Relaxed structures: I4/mmm In(101) on Cmcm SrSn(010)

9 cells of In(101) on 4 of SrSn(010), with [010] along [100]; the film is strained by +4.1% and +2.2% in the plane and −5.4% along its normal. The learned potential PET-MAD placed the film on the substrate, for up to three pairs of terminations. DFT then relaxed up to 6 Å on each side of the interface, with the rest of the substrate held and the rest of the film rigid, and the same atoms of each slab alone.

The interface (In45Sn16Sr16), relaxed in r2SCAN+rVV10:
77
Lattice="0 10.1416 0 -8.9991 -5.0708 0 0 0 35.84" pbc="T T F"
Sr -7.873 -2.531 6.86
Sr -7.873 2.539 6.86
Sr -3.373 2.539 6.86
Sr -3.373 7.61 6.86
Sn -5.625 0.001 7.371
Sn -1.125 0.001 7.371
Sn -5.625 5.072 7.371
Sn -1.125 5.072 7.371
Sn -7.873 0.001 9.328
Sn -3.374 0.001 9.328
Sn -7.873 5.072 9.328
Sn -3.374 5.072 9.328
Sr -5.625 -2.534 10.036
Sr -5.625 2.537 10.036
Sr -1.126 2.537 10.036
Sr -1.126 7.607 10.036
Sr -7.874 -0.015 12.801
Sr -3.369 -0.017 12.806
Sr -7.876 5.08 12.804
Sr -3.372 5.084 12.805
Sn -5.621 -2.538 13.445
Sn -5.623 2.534 13.376
Sn -1.096 2.536 13.406
Sn -1.151 7.602 13.414
Sn -7.854 2.528 15.221
Sn -3.387 2.535 15.215
Sn -7.879 -2.541 15.348
Sn -3.37 7.601 15.364
Sr -5.623 -0.025 16.184
Sr -1.115 -0.009 16.218
Sr -5.64 5.085 16.187
Sr -1.105 5.078 16.188
In -7.234 2.544 18.189
In -4.096 2.532 18.158
In -5.58 -2.553 18.727
In -1.112 2.591 18.814
In -1.211 7.561 18.84
In -7.858 -0.413 18.929
In -3.375 -0.386 18.92
In -3.351 5.411 18.872
In -7.895 5.539 18.948
In -5.716 2.529 21.156
In -5.668 5.736 21.248
In -5.664 -0.694 21.298
In -2.933 7.625 21.322
In -8.544 -2.475 21.383
In -8.742 1.017 21.363
In -2.562 0.969 21.377
In -2.605 4.097 21.376
In -8.817 4.155 21.356
In -6.734 -2.403 23.805
In -3.735 -0.713 23.805
In -6.734 0.978 23.805
In -0.735 0.978 23.805
In -3.735 2.668 23.805
In -6.734 4.358 23.805
In -0.735 4.358 23.805
In -3.735 6.048 23.805
In -0.735 7.739 23.805
In -7.758 -4.1 26.309
In -4.758 -2.41 26.309
In -7.758 -0.72 26.309
In -1.759 -0.72 26.309
In -4.758 0.97 26.309
In -7.758 2.661 26.309
In -1.759 2.661 26.309
In -4.758 4.351 26.309
In -1.759 6.041 26.309
In -8.783 -2.401 28.933
In -5.783 -0.711 28.933
In -8.783 0.98 28.933
In -2.784 0.98 28.933
In -5.783 2.67 28.933
In -8.783 4.36 28.933
In -2.784 4.36 28.933
In -5.783 6.05 28.933
In -2.784 7.741 28.933

The strained slab of I4/mmm In(101) alone (In45), relaxed in r2SCAN+rVV10:
45
Lattice="0 10.1416 0 -8.9991 -5.0708 0 0 0 24" pbc="T T F"
In -7.67 -4.207 6.998
In -4.67 -2.517 6.998
In -7.67 -0.826 6.998
In -1.671 -0.826 6.998
In -4.67 0.864 6.998
In -7.67 2.554 6.998
In -1.671 2.554 6.998
In -4.67 4.244 6.998
In -1.671 5.935 6.998
In -8.717 -2.545 9.552
In -5.717 -0.855 9.552
In -8.717 0.835 9.552
In -2.717 0.835 9.552
In -5.717 2.525 9.552
In -8.717 4.216 9.552
In -2.717 4.216 9.552
In -5.717 5.906 9.552
In -2.717 7.596 9.552
In -6.779 -2.469 11.997
In -3.78 -0.779 11.997
In -6.779 0.911 11.997
In -0.78 0.911 11.997
In -3.78 2.601 11.997
In -6.779 4.292 11.997
In -0.78 4.292 11.997
In -3.78 5.982 11.997
In -0.78 7.672 11.997
In -7.803 -4.167 14.501
In -4.803 -2.477 14.501
In -7.803 -0.787 14.501
In -1.804 -0.787 14.501
In -4.803 0.904 14.501
In -7.803 2.594 14.501
In -1.804 2.594 14.501
In -4.803 4.284 14.501
In -1.804 5.975 14.501
In -8.828 -2.467 17.125
In -5.828 -0.777 17.125
In -8.828 0.913 17.125
In -2.829 0.913 17.125
In -5.828 2.603 17.125
In -8.828 4.293 17.125
In -2.829 4.293 17.125
In -5.828 5.984 17.125
In -2.829 7.674 17.125
